Relaxed surfaces of Ni3Cu7 (R-3m)

Miller indices refer to the conventional cell with roughly a = 2.5 Å, c = 61.1 Å. A slab's termination, or an adsorbate's site, needn't be the most stable one. Unless it was free, the lattice is the bulk crystal's, which may come from another functional.

A (0001) slab (14 Cu and 6 Ni atoms, net moment 0.1 μB), relaxed in r2SCAN+rVV10 with the first 14 atoms held:
20
Lattice="2.495 0 0 -1.2475 2.1608 0 0 0 52.896" pbc="T T F"
Cu 0 1.441 13.274
Ni 1.248 0.72 15.309
Ni 0 0 17.276
Ni 0 1.441 19.242
Cu 1.248 0.72 21.277
Cu 0 0 23.345
Cu 0 1.441 25.414
Cu 1.248 0.72 27.481
Cu 0 0 29.549
Cu 0 1.441 31.618
Cu 1.248 0.72 33.686
Ni 0 0 35.721
Ni 0 1.441 37.687
Ni 1.248 0.72 39.654
Cu 0 1.441 7.081
Cu 1.248 0.72 9.135
Cu 0 0 11.203
Cu 0 0 41.691
Cu 0 1.441 43.753
Cu 1.248 0.72 45.806

A (2 0 -2 11) slab (70 Cu and 30 Ni atoms), relaxed in r2SCAN+rVV10 with the first 41 atoms held:
100
Lattice="2.495 0 0 -1.2475 41.5847 0 0 0 26.2406" pbc="T T F"
Cu 1.248 33.761 10.999
Cu 0 6.673 11.121
Ni 0 21.401 11.197
Cu 0 35.928 11.312
Cu 1.248 8.84 11.434
Ni 1.248 23.468 11.529
Cu 1.248 38.096 11.625
Cu 0 11.009 11.746
Ni 0 25.536 11.862
Cu 0 40.264 11.938
Cu 1.248 13.175 12.06
Cu 1.248 27.671 12.181
Ni 0 0.814 12.258
Cu 0 15.341 12.373
Cu 0 29.838 12.494
Ni 1.248 2.882 12.59
Cu 1.248 17.51 12.686
Cu 1.248 32.007 12.807
Ni 0 4.949 12.922
Cu 0 19.677 12.999
Cu 0 34.173 13.12
Cu 1.248 7.084 13.242
Ni 1.248 21.812 13.318
Cu 1.248 36.34 13.434
Cu 0 9.252 13.555
Ni 0 23.88 13.651
Cu 0 38.508 13.746
Cu 1.248 11.42 13.868
Ni 1.248 25.948 13.983
Cu 1.248 40.675 14.059
Cu 0 13.587 14.181
Cu 0 28.083 14.302
Ni 1.248 1.226 14.379
Cu 1.248 15.753 14.494
Cu 1.248 30.25 14.615
Ni 0 3.293 14.711
Cu 0 17.921 14.807
Cu 0 32.418 14.928
Ni 1.248 5.361 15.044
Cu 1.248 20.089 15.12
Cu 1.248 34.585 15.241
Cu 0 35.221 7.151
Cu 1.248 37.355 7.371
Cu 0 39.505 7.696
Cu 1.248 12.429 7.888
Ni 0 0.048 8.124
Cu 0 14.559 8.122
Ni 1.248 2.101 8.448
Cu 1.248 16.711 8.435
Ni 0 4.148 8.767
Cu 0 18.883 8.753
Cu 0 33.389 8.879
Cu 1.248 6.268 8.994
Ni 1.248 21.023 9.157
Cu 1.248 35.527 9.197
Cu 0 8.408 9.305
Ni 0 23.087 9.47
Cu 0 37.697 9.497
Cu 1.248 10.558 9.551
Ni 1.248 25.142 9.8
Cu 1.248 39.844 9.825
Cu 0 12.729 9.946
Cu 0 27.27 10.053
Ni 1.248 0.399 10.171
Cu 1.248 14.926 10.246
Cu 1.248 29.419 10.366
Ni 0 2.483 10.51
Cu 0 17.097 10.551
Cu 0 31.581 10.61
Ni 1.248 4.554 10.831
Cu 1.248 19.253 10.881
Cu 0 7.51 15.359
Ni 0 22.206 15.41
Cu 0 36.765 15.631
Cu 1.248 9.67 15.683
Ni 1.248 24.276 15.731
Cu 1.248 38.926 15.874
Cu 0 11.866 15.981
Ni 0 26.361 16.07
Cu 0 41.075 16.187
Ni 0 1.617 16.441
Cu 1.248 14.04 16.377
Cu 1.248 28.5 16.416
Cu 0 16.196 16.623
Cu 0 30.648 16.743
Ni 1.248 3.669 16.771
Cu 1.248 18.346 16.934
Cu 1.248 32.818 17.043
Ni 0 5.731 17.081
Cu 0 20.487 17.247
Cu 0 34.956 17.361
Cu 1.248 7.866 17.484
Ni 1.248 22.609 17.473
Cu 0 10.021 17.805
Ni 0 24.657 17.793
Cu 1.248 12.156 18.036
Ni 1.248 26.711 18.117
Cu 0 28.839 18.543
Cu 1.248 30.989 18.869
Cu 0 33.123 19.089

A (10-14) slab (70 Cu and 30 Ni atoms), relaxed in r2SCAN+rVV10:
100
Lattice="2.495 0 0 0 41.2276 0 0 0 24.4325" pbc="T T F"
Cu 1.248 6.385 7.114
Cu 1.248 26.999 7.114
Cu 1.248 16.842 7.196
Cu 1.248 37.456 7.196
Cu 0 8.488 7.48
Cu 0 29.102 7.48
Ni 0 18.906 7.677
Ni 0 39.52 7.677
Cu 1.248 10.6 7.914
Cu 1.248 31.213 7.914
Ni 1.248 0.302 8.073
Ni 1.248 20.916 8.073
Cu 0 12.728 8.325
Cu 0 33.342 8.325
Ni 0 2.329 8.439
Ni 0 22.943 8.439
Cu 1.248 4.447 8.664
Cu 1.248 14.862 8.706
Cu 1.248 25.061 8.664
Cu 1.248 35.476 8.706
Cu 0 6.594 9.19
Cu 0 27.208 9.19
Cu 0 16.993 9.282
Cu 0 37.607 9.282
Cu 1.248 8.761 9.636
Cu 1.248 29.375 9.636
Ni 1.248 19.136 9.74
Ni 1.248 39.75 9.74
Ni 0 0.593 10.137
Cu 0 10.906 10.059
Ni 0 21.207 10.137
Cu 0 31.52 10.059
Ni 1.248 2.666 10.494
Cu 1.248 13.054 10.469
Ni 1.248 23.28 10.494
Cu 1.248 33.668 10.469
Cu 0 4.779 10.858
Cu 0 15.18 10.928
Cu 0 25.393 10.858
Cu 0 35.794 10.928
Cu 1.248 6.93 11.335
Cu 1.248 27.544 11.335
Cu 1.248 17.331 11.422
Cu 1.248 37.944 11.422
Cu 0 9.076 11.796
Ni 0 19.453 11.846
Cu 0 29.69 11.796
Ni 0 40.067 11.846
Ni 1.248 0.906 12.216
Cu 1.248 11.213 12.216
Ni 1.248 21.52 12.216
Cu 1.248 31.827 12.216
Ni 0 2.973 12.586
Cu 0 13.35 12.637
Ni 0 23.587 12.586
Cu 0 33.963 12.637
Cu 1.248 5.095 13.011
Cu 1.248 25.709 13.011
Cu 1.248 15.495 13.098
Cu 1.248 36.109 13.098
Cu 0 7.245 13.504
Cu 0 27.859 13.504
Cu 0 17.647 13.575
Cu 0 38.261 13.575
Ni 1.248 19.759 13.938
Ni 1.248 40.373 13.938
Cu 1.248 9.371 13.964
Cu 1.248 29.985 13.964
Ni 0 1.219 14.296
Ni 0 21.833 14.296
Cu 0 11.519 14.373
Cu 0 32.133 14.373
Ni 1.248 3.29 14.693
Ni 1.248 23.903 14.693
Cu 1.248 13.664 14.797
Cu 1.248 34.278 14.797
Cu 0 5.432 15.151
Cu 0 15.832 15.243
Cu 0 26.046 15.151
Cu 0 36.446 15.243
Cu 1.248 7.563 15.726
Cu 1.248 28.177 15.726
Cu 1.248 17.979 15.769
Cu 1.248 38.593 15.769
Ni 0 20.097 15.994
Ni 0 40.711 15.994
Cu 0 9.697 16.108
Cu 0 30.311 16.108
Ni 1.248 1.51 16.36
Ni 1.248 22.123 16.36
Cu 1.248 11.826 16.518
Cu 1.248 32.44 16.518
Ni 0 3.52 16.755
Ni 0 24.134 16.755
Cu 0 13.938 16.952
Cu 0 34.551 16.952
Cu 1.248 5.583 17.236
Cu 1.248 26.197 17.236
Cu 1.248 16.04 17.319
Cu 1.248 36.654 17.319

A (2 0 -2 11) slab (70 Cu and 30 Ni atoms), relaxed in r2SCAN+rVV10 with the first 38 atoms held:
100
Lattice="2.495 0 0 -1.2475 41.5847 0 0 0 24.6245" pbc="T T F"
Cu 1.248 26.024 10.373
Ni 1.248 40.752 10.45
Cu 0 13.695 10.565
Cu 0 28.192 10.686
Ni 1.248 1.235 10.782
Cu 1.248 15.863 10.878
Cu 1.248 30.36 10.999
Ni 0 3.303 11.114
Cu 0 18.031 11.191
Cu 0 32.526 11.312
Cu 1.248 5.438 11.434
Ni 1.248 20.165 11.51
Cu 1.248 34.693 11.626
Cu 0 7.605 11.747
Ni 0 22.233 11.843
Cu 0 36.861 11.938
Cu 1.248 9.774 12.06
Ni 1.248 24.301 12.175
Cu 1.248 39.029 12.252
Cu 0 11.94 12.373
Cu 0 26.436 12.494
Ni 0 41.164 12.571
Cu 1.248 14.106 12.686
Cu 1.248 28.603 12.807
Ni 0 1.647 12.903
Cu 0 16.275 12.999
Cu 0 30.772 13.12
Ni 1.248 3.714 13.236
Cu 1.248 18.442 13.312
Cu 1.248 32.938 13.434
Cu 0 5.849 13.555
Ni 0 20.577 13.631
Cu 0 35.105 13.747
Cu 1.248 8.017 13.868
Ni 1.248 22.645 13.964
Cu 1.248 37.273 14.06
Cu 0 10.185 14.181
Ni 0 24.713 14.296
Cu 0 31.774 7.138
Cu 1.248 4.64 7.274
Ni 1.248 19.485 7.438
Cu 1.248 33.902 7.374
Cu 0 6.78 7.493
Ni 0 21.498 7.713
Cu 0 36.052 7.686
Cu 1.248 8.928 7.798
Ni 1.248 23.523 8.036
Cu 1.248 38.221 8.005
Cu 0 11.086 8.112
Cu 0 25.638 8.248
Cu 1.248 13.246 8.437
Ni 0 40.36 8.407
Cu 1.248 27.77 8.556
Ni 0 0.83 8.716
Cu 0 15.408 8.746
Cu 0 29.913 8.806
Ni 1.248 2.879 9.012
Cu 1.248 17.566 9.012
Cu 1.248 32.08 9.197
Cu 0 5.014 9.326
Ni 0 19.717 9.436
Cu 0 34.274 9.498
Cu 1.248 7.19 9.619
Ni 1.248 21.83 9.776
Cu 1.248 36.444 9.804
Cu 0 9.353 9.924
Ni 0 23.907 10.087
Cu 0 38.6 10.134
Cu 1.248 11.521 10.239
Cu 0 39.422 14.378
Cu 1.248 12.359 14.506
Cu 1.248 26.865 14.611
Ni 1.248 41.547 14.657
Cu 0 14.526 14.822
Cu 0 29.025 14.935
Ni 1.248 2.042 14.969
Cu 1.248 16.688 15.127
Cu 1.248 31.219 15.234
Ni 0 4.158 15.31
Cu 0 18.864 15.42
Cu 0 33.39 15.628
Cu 1.248 6.31 15.733
Ni 1.248 20.998 15.733
Cu 1.248 35.539 15.877
Cu 0 8.469 15.999
Ni 0 23.044 16.029
Cu 0 37.679 16.193
Cu 1.248 10.631 16.31
Ni 1.248 25.098 16.337
Cu 1.248 39.814 16.501
Cu 0 12.792 16.633
Ni 1.248 0.346 16.707
Cu 0 27.232 16.737
Cu 1.248 14.95 16.948
Ni 0 2.372 17.031
Cu 1.248 29.384 17.058
Ni 1.248 4.387 17.307
Cu 0 17.098 17.254
Cu 0 31.517 17.291
Cu 1.248 19.237 17.472

A (01-15) slab (70 Cu and 30 Ni atoms), relaxed in r2SCAN+rVV10:
100
Lattice="2.495 0 0 0 41.4535 0 0 0 29.0072" pbc="T T F"
Cu 1.248 37.434 7.338
Cu 0 14.417 8.294
Cu 1.248 35.121 8.25
Ni 0 39.249 8.413
Cu 0 12.107 9.222
Cu 1.248 32.857 9.244
Cu 1.248 16.301 9.291
Cu 0 36.957 9.376
Ni 1.248 41.036 9.396
Cu 0 9.839 10.221
Cu 1.248 30.593 10.246
Ni 0 1.398 10.345
Cu 1.248 13.963 10.329
Ni 0 18.109 10.411
Cu 0 34.7 10.365
Ni 1.248 38.826 10.452
Cu 1.248 3.332 11.203
Cu 0 7.565 11.217
Cu 1.248 28.32 11.239
Cu 1.248 11.689 11.333
Cu 0 15.838 11.417
Ni 1.248 19.922 11.371
Cu 0 32.44 11.361
Ni 0 40.665 11.444
Cu 1.248 36.58 11.512
Cu 0 5.269 12.164
Cu 1.248 26.028 12.224
Cu 1.248 9.417 12.332
Ni 0 21.746 12.323
Ni 1.248 1.073 12.399
Ni 1.248 17.718 12.445
Cu 0 30.17 12.355
Cu 0 13.569 12.472
Cu 1.248 34.317 12.529
Ni 0 38.468 12.547
Cu 1.248 23.71 13.164
Cu 0 3.005 13.327
Cu 1.248 7.138 13.329
Cu 0 27.883 13.339
Ni 0 19.577 13.425
Cu 0 11.302 13.496
Cu 1.248 15.47 13.549
Cu 1.248 32.057 13.525
Ni 1.248 40.324 13.514
Cu 0 36.208 13.656
Cu 0 25.586 14.322
Cu 1.248 4.904 14.37
Ni 1.248 21.445 14.382
Ni 0 0.726 14.471
Cu 0 9.049 14.499
Ni 0 17.373 14.534
Cu 1.248 29.776 14.508
Cu 1.248 13.195 14.629
Ni 1.248 38.108 14.628
Cu 0 33.967 14.693
Cu 0 23.344 15.357
Cu 1.248 2.629 15.453
Cu 0 6.797 15.502
Ni 1.248 19.228 15.494
Cu 1.248 27.495 15.491
Ni 0 39.977 15.583
Cu 1.248 10.96 15.669
Cu 0 15.094 15.676
Cu 0 31.669 15.677
Cu 1.248 35.843 15.849
Cu 0 4.531 16.528
Ni 0 21.083 16.462
Cu 1.248 25.235 16.486
Ni 1.248 0.382 16.561
Ni 1.248 17.024 16.606
Cu 1.248 8.682 16.665
Cu 0 29.382 16.661
Ni 0 37.808 16.687
Cu 0 12.829 16.835
Cu 1.248 33.525 16.79
Cu 1.248 22.97 17.5
Cu 0 2.263 17.586
Ni 0 18.885 17.563
Ni 1.248 39.633 17.637
Cu 1.248 6.411 17.666
Cu 0 27.111 17.654
Cu 0 10.534 17.781
Cu 1.248 14.765 17.799
Cu 1.248 31.233 17.777
Ni 1.248 20.724 18.557
Cu 0 24.85 18.648
Ni 0 41.447 18.595
Cu 1.248 4.138 18.672
Ni 0 16.698 18.66
Cu 0 8.262 18.777
Cu 1.248 28.958 18.769
Ni 1.248 18.513 19.611
Cu 0 22.593 19.635
Cu 1.248 1.802 19.713
Cu 0 5.995 19.778
Cu 1.248 26.693 19.771
Ni 0 20.299 20.595
Cu 0 3.686 20.708
Cu 1.248 24.428 20.763
Cu 1.248 22.114 21.673

A (10-11) slab (70 Cu and 30 Ni atoms), relaxed in r2SCAN+rVV10:
100
Lattice="2.495 0 0 0 40.8484 0 0 0 28.8278" pbc="T T F"
Cu 0 34.946 7.297
Cu 1.248 36.985 7.911
Cu 1.248 12.441 8.689
Cu 0 32.866 8.658
Ni 0 38.971 8.659
Ni 1.248 0.084 9.242
Cu 0 14.488 9.282
Cu 1.248 34.9 9.384
Ni 0 2.056 9.804
Cu 1.248 16.533 9.939
Cu 1.248 10.365 10.053
Cu 0 30.842 10.077
Cu 0 36.948 10.09
Cu 1.248 4.128 10.263
Ni 0 18.553 10.648
Ni 1.248 38.989 10.734
Cu 0 6.213 10.839
Cu 0 12.407 10.772
Cu 1.248 32.873 10.811
Ni 1.248 20.534 11.224
Ni 0 0.149 11.325
Cu 1.248 8.302 11.429
Cu 1.248 14.484 11.451
Cu 0 28.804 11.486
Cu 0 34.939 11.568
Ni 0 22.524 11.784
Ni 1.248 2.163 11.885
Cu 0 16.542 12.103
Cu 0 10.367 12.204
Cu 1.248 30.84 12.229
Cu 1.248 24.609 12.266
Cu 1.248 37.014 12.258
Cu 0 4.237 12.409
Ni 1.248 18.6 12.721
Cu 0 26.716 12.842
Cu 1.248 12.467 12.944
Ni 0 39.073 12.857
Cu 1.248 6.334 13.001
Cu 0 32.922 13.01
Ni 0 20.62 13.305
Ni 1.248 0.238 13.424
Cu 0 14.547 13.634
Cu 1.248 28.79 13.634
Cu 0 8.401 13.675
Cu 1.248 35.006 13.76
Ni 1.248 22.644 13.867
Ni 0 2.257 13.986
Cu 1.248 16.629 14.263
Cu 1.248 10.478 14.409
Cu 0 24.729 14.412
Cu 0 30.905 14.421
Cu 0 37.079 14.422
Cu 1.248 4.328 14.558
Ni 0 18.701 14.837
Ni 1.248 39.165 14.961
Cu 0 12.555 15.144
Cu 1.248 26.803 15.078
Cu 0 6.409 15.186
Cu 1.248 33.019 15.207
Ni 1.248 20.72 15.401
Ni 0 0.339 15.52
Cu 1.248 14.622 15.818
Cu 0 28.887 15.83
Cu 1.248 8.489 15.875
Ni 0 22.734 15.972
Cu 0 35.093 15.996
Ni 1.248 2.359 16.102
Cu 0 16.719 16.412
Cu 0 10.589 16.614
Cu 1.248 24.793 16.576
Cu 1.248 30.969 16.613
Cu 1.248 37.201 16.567
Cu 0 4.416 16.719
Ni 1.248 18.794 16.938
Ni 0 39.286 17.044
Cu 0 26.868 17.27
Cu 1.248 6.473 17.369
Cu 1.248 12.653 17.39
Cu 0 33.005 17.354
Ni 0 20.807 17.5
Ni 1.248 0.426 17.601
Cu 0 8.55 18.048
Cu 0 14.742 17.981
Cu 1.248 28.934 18.028
Ni 1.248 22.816 18.095
Ni 0 2.407 18.175
Cu 1.248 16.827 18.559
Cu 0 24.857 18.743
Cu 1.248 10.592 18.766
Cu 0 30.966 18.764
Cu 1.248 4.425 18.884
Ni 0 18.898 19.018
Cu 0 6.47 19.539
Cu 1.248 26.904 19.453
Ni 1.248 20.87 19.583
Cu 1.248 8.517 20.131
Ni 0 22.831 20.17
Cu 0 28.939 20.181
Cu 1.248 24.817 20.921
Cu 0 26.856 21.539

A (01-12) slab (70 Cu and 30 Ni atoms), relaxed in r2SCAN+rVV10:
100
Lattice="2.495 0 0 0 40.9245 0 0 0 27.927" pbc="T T F"
Cu 1.248 14.345 7.265
Cu 1.248 34.807 7.265
Cu 0 16.317 8.075
Cu 0 36.779 8.075
Cu 1.248 12.136 8.413
Cu 1.248 32.599 8.413
Ni 1.248 18.225 9.014
Ni 1.248 38.687 9.014
Cu 0 14.092 9.335
Cu 0 34.554 9.335
Cu 1.248 9.981 9.627
Cu 1.248 30.443 9.627
Ni 0 20.121 9.794
Ni 0 40.583 9.794
Cu 1.248 16.065 10.237
Cu 1.248 36.527 10.237
Ni 1.248 1.569 10.552
Cu 0 11.932 10.556
Ni 1.248 22.032 10.552
Cu 0 32.394 10.556
Cu 1.248 7.817 10.84
Cu 1.248 28.28 10.84
Ni 0 18.036 11.078
Ni 0 38.498 11.078
Cu 0 3.586 11.228
Cu 0 24.049 11.228
Cu 1.248 13.916 11.509
Cu 1.248 34.379 11.509
Cu 0 9.771 11.772
Cu 0 30.233 11.772
Ni 1.248 19.979 11.87
Ni 1.248 40.441 11.87
Cu 1.248 5.618 12
Cu 1.248 26.08 12
Cu 0 15.915 12.398
Cu 0 36.377 12.398
Ni 0 1.467 12.633
Ni 0 21.929 12.633
Cu 1.248 11.765 12.749
Cu 1.248 32.228 12.749
Cu 0 7.601 12.981
Cu 0 28.063 12.981
Ni 1.248 17.907 13.195
Ni 1.248 38.369 13.195
Cu 1.248 3.484 13.374
Cu 1.248 23.946 13.374
Cu 0 13.764 13.696
Cu 0 34.226 13.696
Cu 1.248 9.623 13.964
Ni 0 19.854 13.964
Cu 1.248 30.085 13.964
Ni 0 40.316 13.964
Cu 0 5.482 14.231
Cu 0 25.944 14.231
Cu 1.248 15.762 14.553
Cu 1.248 36.224 14.553
Ni 1.248 1.339 14.732
Ni 1.248 21.801 14.732
Cu 0 11.645 14.946
Cu 0 32.107 14.946
Cu 1.248 7.48 15.178
Cu 1.248 27.942 15.178
Ni 0 17.779 15.294
Ni 0 38.241 15.294
Cu 0 3.33 15.529
Cu 0 23.792 15.529
Cu 1.248 13.627 15.928
Cu 1.248 34.09 15.928
Ni 1.248 19.729 16.057
Ni 1.248 40.191 16.057
Cu 0 9.474 16.155
Cu 0 29.936 16.155
Cu 1.248 5.329 16.418
Cu 1.248 25.791 16.418
Cu 0 15.659 16.699
Cu 0 36.121 16.699
Ni 0 1.21 16.849
Ni 0 21.672 16.849
Cu 1.248 11.428 17.087
Cu 1.248 31.89 17.087
Cu 0 7.314 17.371
Ni 1.248 17.676 17.375
Cu 0 27.776 17.371
Ni 1.248 38.138 17.375
Cu 1.248 3.181 17.69
Cu 1.248 23.643 17.69
Ni 0 19.587 18.133
Ni 0 40.049 18.133
Cu 1.248 9.265 18.3
Cu 1.248 29.727 18.3
Cu 0 5.153 18.592
Cu 0 25.615 18.592
Ni 1.248 1.021 18.913
Ni 1.248 21.483 18.913
Cu 1.248 7.109 19.514
Cu 1.248 27.571 19.514
Cu 0 2.928 19.852
Cu 0 23.391 19.852
Cu 1.248 4.9 20.662
Cu 1.248 25.362 20.662

A (0 2 -2 13) slab (70 Cu and 30 Ni atoms), relaxed in r2SCAN+rVV10 with the first 56 atoms held:
100
Lattice="2.495 0 0 1.2475 41.883 0 0 0 28.3259" pbc="T T F"
Cu 2.495 36.856 11.282
Ni 2.495 17.978 11.386
Ni 1.248 40.917 11.475
Ni 1.248 21.973 11.563
Cu 1.248 3.095 11.667
Cu 2.495 26.133 11.779
Cu 2.495 7.289 11.89
Cu 1.248 30.325 12.001
Cu 1.248 11.479 12.112
Cu 2.495 34.518 12.224
Cu 2.495 15.673 12.335
Ni 1.248 38.678 12.439
Ni 1.248 19.734 12.528
Ni 1.248 0.79 12.616
Cu 2.495 23.795 12.72
Cu 2.495 4.95 12.832
Cu 1.248 27.989 12.943
Cu 1.248 9.142 13.054
Cu 2.495 32.179 13.165
Cu 2.495 13.335 13.277
Cu 1.248 36.373 13.388
Ni 1.248 17.495 13.492
Ni 2.495 40.434 13.581
Ni 2.495 21.49 13.669
Cu 2.495 2.612 13.773
Cu 1.248 25.65 13.885
Cu 1.248 6.806 13.996
Cu 2.495 29.842 14.107
Cu 2.495 10.996 14.218
Cu 1.248 34.035 14.33
Cu 1.248 15.19 14.441
Ni 2.495 38.195 14.545
Ni 2.495 19.251 14.634
Ni 2.495 0.307 14.722
Cu 1.248 23.312 14.826
Cu 1.248 4.467 14.938
Cu 2.495 27.506 15.049
Cu 2.495 8.659 15.16
Cu 1.248 31.696 15.271
Cu 1.248 12.852 15.383
Cu 2.495 35.89 15.494
Ni 2.495 17.012 15.598
Ni 1.248 39.951 15.687
Ni 1.248 21.007 15.775
Cu 1.248 2.129 15.879
Cu 2.495 25.167 15.991
Cu 2.495 6.323 16.102
Cu 1.248 29.359 16.213
Cu 1.248 10.513 16.324
Cu 2.495 33.552 16.436
Cu 2.495 14.707 16.547
Ni 1.248 18.768 16.74
Ni 1.248 37.712 16.651
Ni 2.495 41.707 16.828
Cu 2.495 22.829 16.932
Cu 2.495 3.984 17.044
Cu 2.495 37.898 7.194
Cu 2.495 35.508 8.013
Cu 2.495 16.695 8.237
Ni 1.248 39.676 8.358
Cu 2.495 33.171 8.946
Cu 2.495 14.316 9.072
Cu 1.248 37.314 9.187
Ni 1.248 18.485 9.38
Ni 2.495 41.413 9.458
Cu 2.495 30.832 9.911
Cu 2.495 11.98 10.02
Cu 1.248 34.992 10.094
Cu 1.248 16.13 10.238
Ni 2.495 39.141 10.363
Ni 2.495 20.222 10.486
Ni 2.495 1.273 10.575
Cu 2.495 28.496 10.86
Cu 2.495 9.647 10.971
Cu 1.248 32.663 11.032
Cu 1.248 13.808 11.152
Cu 1.248 27.023 17.183
Cu 1.248 8.175 17.295
Cu 2.495 31.189 17.354
Cu 2.495 12.344 17.47
Ni 1.248 16.537 17.641
Ni 2.495 39.464 17.73
Ni 2.495 20.543 17.852
Cu 2.495 1.655 17.979
Cu 1.248 24.693 18.12
Cu 1.248 5.838 18.233
Cu 2.495 28.852 18.304
Cu 2.495 10.005 18.415
Ni 2.495 18.274 18.762
Ni 1.248 41.212 18.838
Cu 1.248 22.373 19.028
Cu 1.248 3.497 19.147
Cu 2.495 26.514 19.269
Cu 2.495 7.662 19.376
Ni 1.248 20.013 19.858
Cu 1.248 1.088 20.067
Cu 2.495 24.178 20.201
Cu 2.495 5.319 20.31
Cu 2.495 21.791 21.022
Cu 2.495 2.941 21.144

A (02-27) slab (70 Cu and 30 Ni atoms, net moment 0.2 μB), relaxed in r2SCAN+rVV10 with the first 38 atoms held:
100
Lattice="2.495 0 0 1.2475 41.1332 0 0 0 24.746" pbc="T T F"
Cu 1.248 37.338 10.395
Cu 1.248 14.675 10.499
Cu 2.495 33.144 10.602
Cu 2.495 10.482 10.706
Cu 1.248 28.953 10.811
Cu 1.248 6.289 10.914
Cu 2.495 24.759 11.018
Ni 2.495 2.128 11.126
Ni 1.248 20.699 11.243
Ni 2.495 39.27 11.359
Cu 2.495 16.639 11.467
Cu 1.248 35.109 11.571
Cu 1.248 12.445 11.675
Cu 2.495 30.916 11.779
Cu 2.495 8.254 11.883
Cu 1.248 26.723 11.987
Cu 1.248 4.06 12.09
Ni 2.495 22.562 12.198
Ni 0 0 12.315
Ni 1.248 18.571 12.431
Cu 2.495 37.074 12.539
Cu 2.495 14.41 12.643
Cu 1.248 32.879 12.747
Cu 1.248 10.217 12.851
Cu 2.495 28.688 12.955
Cu 2.495 6.024 13.059
Cu 1.248 24.494 13.163
Ni 1.248 1.863 13.271
Ni 2.495 20.434 13.387
Ni 1.248 39.005 13.503
Cu 1.248 16.375 13.611
Cu 2.495 34.844 13.715
Cu 2.495 12.18 13.819
Cu 1.248 30.651 13.923
Cu 1.248 7.989 14.027
Cu 2.495 26.458 14.131
Cu 2.495 3.795 14.235
Ni 1.248 22.298 14.343
Cu 2.495 17.237 7.276
Cu 1.248 35.65 7.343
Ni 2.495 39.875 7.261
Cu 1.248 12.99 7.446
Cu 2.495 31.456 7.548
Cu 2.495 8.787 7.655
Cu 1.248 27.261 7.759
Cu 1.248 4.56 7.873
Ni 2.495 0.562 8.138
Ni 2.495 23.056 8.086
Cu 2.495 37.599 8.191
Cu 2.495 14.952 8.274
Ni 1.248 19.119 8.256
Cu 1.248 33.413 8.389
Cu 1.248 10.749 8.492
Cu 2.495 29.219 8.596
Cu 2.495 6.544 8.693
Cu 1.248 25.031 8.805
Ni 1.248 2.397 9.028
Ni 2.495 20.95 9.124
Cu 1.248 16.863 9.331
Ni 1.248 39.498 9.25
Cu 2.495 35.355 9.418
Cu 2.495 12.696 9.518
Cu 1.248 31.164 9.622
Cu 1.248 8.496 9.726
Cu 2.495 26.972 9.832
Cu 2.495 4.337 9.954
Ni 1.248 22.83 10.093
Ni 1.248 0.261 10.215
Ni 2.495 18.821 10.32
Ni 2.495 40.872 14.415
Ni 2.495 18.289 14.538
Cu 1.248 36.796 14.675
Cu 1.248 14.153 14.795
Cu 2.495 32.637 14.905
Cu 2.495 9.969 15.007
Cu 1.248 28.438 15.113
Cu 1.248 5.778 15.212
Cu 2.495 24.262 15.305
Ni 2.495 1.635 15.38
Ni 1.248 20.183 15.467
Ni 2.495 38.735 15.601
Cu 2.495 16.096 15.815
Cu 1.248 34.589 15.938
Cu 1.248 11.911 16.034
Cu 2.495 30.385 16.138
Cu 2.495 7.719 16.241
Cu 1.248 3.533 16.439
Ni 2.495 22.043 16.444
Cu 1.248 26.183 16.353
Ni 1.248 40.57 16.493
Ni 1.248 18.053 16.63
Cu 2.495 36.573 16.758
Cu 2.495 13.869 16.87
Cu 1.248 32.347 16.976
Cu 1.248 9.676 17.081
Cu 2.495 28.143 17.185
Cu 2.495 5.482 17.287
Ni 1.248 1.257 17.368
Cu 1.248 23.921 17.377
Ni 2.495 19.883 17.473
